Relaxed structures: P63/mmc MoSe2(0001) on P63/mmc BN(0001)

7 cells of MoSe2(0001) on 12 of BN(0001), with [5-4-10] along [1-100]; the film is strained by −1.0% and −1.0% in the plane and +0.8% along its normal. The learned potential PET-MAD placed the film on the substrate, for up to three pairs of terminations. DFT then relaxed up to 6 Å on each side of the interface, with the rest of the substrate held and the rest of the film rigid, and the same atoms of each slab alone.

The interface (72 B, 28 Mo, 72 N and 56 Se atoms), relaxed in r2SCAN+rVV10:
228
Lattice="0 8.6682 0 -7.5069 -4.3341 0 0 0 57.6" pbc="T T F"
B -7.49 -2.889 7.229
N -7.49 -1.444 7.228
N -4.988 -1.444 7.228
B -6.239 -0.722 7.229
B -3.737 -0.722 7.229
N -6.239 0.723 7.228
N -3.737 0.723 7.228
N -1.235 0.723 7.228
B -7.49 1.445 7.229
B -4.988 1.445 7.229
B -2.486 1.445 7.229
N -7.49 2.89 7.228
N -4.988 2.89 7.228
N -2.486 2.89 7.228
B -6.239 3.612 7.229
B -3.737 3.612 7.229
B -1.234 3.612 7.229
N -6.239 5.057 7.228
N -3.737 5.057 7.228
N -1.235 5.057 7.228
B -4.988 5.779 7.229
B -2.486 5.779 7.229
N -2.486 7.224 7.228
B -1.234 7.946 7.229
B -5.014 -1.454 10.552
N -6.266 -0.732 10.552
N -3.763 -0.732 10.552
B -6.265 0.713 10.552
B -3.763 0.713 10.552
B -1.261 0.713 10.552
N -5.014 1.436 10.552
N -2.512 1.436 10.552
N -0.01 1.436 10.552
B -5.014 2.88 10.552
B -2.512 2.88 10.552
B -0.01 2.88 10.552
N -6.266 3.603 10.552
N -3.763 3.603 10.552
N -1.261 3.603 10.552
B -6.265 5.047 10.552
B -3.763 5.047 10.552
B -1.261 5.047 10.552
N -5.014 5.77 10.552
N -2.512 5.77 10.552
N -0.01 5.77 10.552
B -2.512 7.214 10.552
B -0.01 7.214 10.552
N -1.261 7.937 10.552
N -6.256 -3.612 13.92
B -5.005 -2.889 13.92
N -5.005 -1.445 13.92
N -2.502 -1.445 13.92
B -6.256 -0.722 13.92
B -3.753 -0.722 13.92
B -1.251 -0.722 13.92
N -6.256 0.722 13.92
N -3.753 0.722 13.92
N -1.251 0.722 13.92
B -5.005 1.445 13.92
B -2.502 1.445 13.92
B 0 1.445 13.92
N -5.005 2.889 13.92
N -2.502 2.889 13.92
N 0 2.889 13.92
B -6.256 3.612 13.92
B -3.753 3.612 13.92
B -1.251 3.612 13.92
N -3.753 5.056 13.92
N -1.251 5.056 13.92
B -2.502 5.779 13.92
B 0 5.779 13.92
N 0 7.223 13.92
B -6.256 -3.612 17.156
N -5.005 -2.889 17.156
B -5.005 -1.445 17.156
B -2.502 -1.445 17.156
N -6.256 -0.722 17.156
N -3.753 -0.722 17.156
N -1.251 -0.722 17.156
B -6.256 0.722 17.156
B -3.753 0.722 17.156
B -1.251 0.722 17.156
N -5.005 1.445 17.156
N -2.502 1.445 17.156
N 0 1.445 17.156
B -5.005 2.889 17.156
B -2.502 2.889 17.156
B 0 2.889 17.156
N -6.256 3.612 17.156
N -3.753 3.612 17.156
N -1.251 3.612 17.156
B -3.753 5.056 17.156
B -1.251 5.056 17.156
N -2.502 5.779 17.156
N 0 5.779 17.156
B 0 7.223 17.156
N -6.258 -3.604 20.495
B -5.007 -2.881 20.495
N -5.008 -1.436 20.496
N -2.505 -1.436 20.496
B -6.259 -0.714 20.495
B -3.756 -0.714 20.495
B -1.254 -0.715 20.495
N -6.258 0.73 20.492
N -3.756 0.73 20.495
N -1.253 0.73 20.496
B -5.007 1.454 20.494
B -2.505 1.452 20.496
B -0.002 1.453 20.496
N -5.008 2.898 20.492
N -2.505 2.897 20.496
N -0.003 2.897 20.496
B -6.259 3.62 20.494
B -3.756 3.619 20.495
B -1.254 3.62 20.496
N -3.756 5.064 20.496
N -1.255 5.065 20.494
B -2.506 5.787 20.495
B -0.003 5.786 20.494
N -0.003 7.23 20.492
B -6.279 -3.61 23.805
N -5.028 -2.888 23.82
B -5.028 -1.442 23.817
B -2.524 -1.442 23.817
N -6.279 -0.718 23.803
N -3.777 -0.72 23.82
N -1.273 -0.719 23.804
B -6.279 0.726 23.78
B -3.779 0.725 23.804
B -1.275 0.726 23.817
N -5.029 1.447 23.774
N -2.527 1.447 23.821
N -0.023 1.448 23.821
B -5.027 2.892 23.78
B -2.525 2.892 23.816
B -0.023 2.893 23.817
N -6.277 3.614 23.776
N -3.776 3.614 23.803
N -1.274 3.616 23.821
B -3.776 5.059 23.817
B -1.273 5.061 23.805
N -2.525 5.782 23.82
N -0.022 5.783 23.774
B -0.022 7.227 23.78
Se -5.571 -1.542 27.239
Se -2.357 -0.922 27.239
Se -4.497 1.557 27.237
Se -1.282 2.174 27.239
Se -6.647 4.033 27.238
Se -3.426 4.652 27.239
Se -0.21 5.266 27.238
Mo -7.359 -0.924 28.906
Mo -4.143 -0.303 28.906
Mo -0.927 0.315 28.906
Mo -6.287 2.173 28.903
Mo -3.07 2.793 28.905
Mo -5.215 5.268 28.906
Mo -1.997 5.888 28.906
Se -5.571 -1.541 30.573
Se -2.355 -0.922 30.573
Se -4.5 1.556 30.572
Se -1.282 2.174 30.573
Se -6.645 4.03 30.572
Se -3.426 4.651 30.573
Se -0.208 5.27 30.572
Se -7.357 -0.924 33.811
Se -4.139 -0.304 33.811
Se -0.922 0.315 33.811
Se -6.284 2.172 33.811
Se -3.067 2.791 33.811
Se -5.212 5.268 33.811
Se -1.994 5.887 33.811
Mo -5.569 -1.544 35.481
Mo -2.352 -0.925 35.481
Mo -4.497 1.552 35.481
Mo -1.28 2.171 35.481
Mo -6.642 4.029 35.481
Mo -3.425 4.648 35.481
Mo -0.207 5.267 35.481
Se -7.357 -0.924 37.152
Se -4.139 -0.305 37.152
Se -0.922 0.314 37.152
Se -6.284 2.172 37.152
Se -3.067 2.791 37.152
Se -5.212 5.268 37.152
Se -1.994 5.887 37.152
Se -5.572 -1.535 40.429
Se -2.355 -0.916 40.429
Se -4.499 1.561 40.429
Se -1.282 2.18 40.429
Se -6.644 4.038 40.429
Se -3.427 4.657 40.429
Se -0.21 5.276 40.429
Mo -7.358 -0.915 42.099
Mo -4.141 -0.296 42.099
Mo -0.924 0.324 42.099
Mo -6.286 2.181 42.099
Mo -3.069 2.8 42.099
Mo -5.213 5.277 42.099
Mo -1.996 5.896 42.099
Se -5.572 -1.534 43.769
Se -2.355 -0.915 43.769
Se -4.5 1.562 43.769
Se -1.282 2.181 43.769
Se -6.644 4.038 43.769
Se -3.427 4.657 43.769
Se -0.21 5.277 43.769
Se -7.36 -0.918 47.043
Se -4.143 -0.299 47.043
Se -0.925 0.32 47.043
Se -6.287 2.178 47.043
Se -3.07 2.797 47.043
Se -5.215 5.273 47.043
Se -1.998 5.892 47.043
Mo -5.573 -1.538 48.703
Mo -2.356 -0.919 48.703
Mo -4.501 1.557 48.703
Mo -1.283 2.176 48.703
Mo -6.645 4.034 48.703
Mo -3.428 4.653 48.703
Mo -0.211 5.272 48.703
Se -7.362 -0.92 50.369
Se -4.144 -0.301 50.369
Se -0.927 0.318 50.369
Se -6.289 2.176 50.369
Se -3.072 2.795 50.369
Se -5.217 5.271 50.369
Se -2 5.891 50.369

The strained slab of P63/mmc MoSe2(0001) alone (28 Mo and 56 Se atoms), relaxed in r2SCAN+rVV10:
84
Lattice="0 8.6682 0 -7.5069 -4.3341 0 0 0 38.4" pbc="T T F"
Se -5.573 -1.541 7.625
Se -2.356 -0.922 7.625
Se -4.501 1.554 7.625
Se -1.283 2.174 7.624
Se -6.645 4.031 7.625
Se -3.428 4.65 7.624
Se -0.211 5.269 7.625
Mo -7.361 -0.923 9.291
Mo -4.144 -0.304 9.291
Mo -0.926 0.315 9.291
Mo -6.288 2.173 9.291
Mo -3.071 2.792 9.291
Mo -5.216 5.269 9.291
Mo -1.999 5.888 9.291
Se -5.573 -1.541 10.959
Se -2.356 -0.922 10.959
Se -4.501 1.555 10.959
Se -1.283 2.174 10.959
Se -6.645 4.031 10.959
Se -3.428 4.65 10.959
Se -0.211 5.27 10.959
Se -7.362 -0.921 14.221
Se -4.144 -0.302 14.221
Se -0.927 0.317 14.221
Se -6.289 2.174 14.221
Se -3.072 2.794 14.221
Se -5.217 5.27 14.221
Se -2 5.889 14.221
Mo -5.575 -1.541 15.891
Mo -2.357 -0.922 15.891
Mo -4.502 1.554 15.891
Mo -1.285 2.174 15.891
Mo -6.647 4.031 15.891
Mo -3.43 4.65 15.891
Mo -0.212 5.269 15.891
Se -7.362 -0.922 17.562
Se -4.144 -0.302 17.562
Se -0.927 0.317 17.562
Se -6.289 2.174 17.562
Se -3.072 2.793 17.562
Se -5.217 5.27 17.562
Se -2 5.889 17.562
Se -5.577 -1.532 20.839
Se -2.36 -0.913 20.839
Se -4.505 1.563 20.839
Se -1.287 2.182 20.839
Se -6.65 4.04 20.839
Se -3.432 4.659 20.839
Se -0.215 5.278 20.839
Mo -7.363 -0.912 22.509
Mo -4.146 -0.293 22.509
Mo -0.929 0.326 22.509
Mo -6.291 2.183 22.509
Mo -3.074 2.803 22.509
Mo -5.219 5.279 22.509
Mo -2.001 5.898 22.509
Se -5.577 -1.532 24.179
Se -2.36 -0.913 24.179
Se -4.505 1.564 24.179
Se -1.288 2.183 24.179
Se -6.65 4.041 24.179
Se -3.432 4.66 24.179
Se -0.215 5.279 24.179
Se -7.365 -0.916 27.453
Se -4.148 -0.297 27.453
Se -0.93 0.322 27.453
Se -6.293 2.18 27.453
Se -3.075 2.799 27.453
Se -5.22 5.276 27.453
Se -2.003 5.895 27.453
Mo -5.578 -1.536 29.113
Mo -2.361 -0.917 29.113
Mo -4.506 1.56 29.113
Mo -1.289 2.179 29.113
Mo -6.651 4.036 29.113
Mo -3.433 4.655 29.113
Mo -0.216 5.274 29.113
Se -7.367 -0.918 30.78
Se -4.15 -0.299 30.78
Se -0.932 0.321 30.78
Se -6.295 2.178 30.78
Se -3.077 2.797 30.78
Se -5.222 5.274 30.78
Se -2.005 5.893 30.78
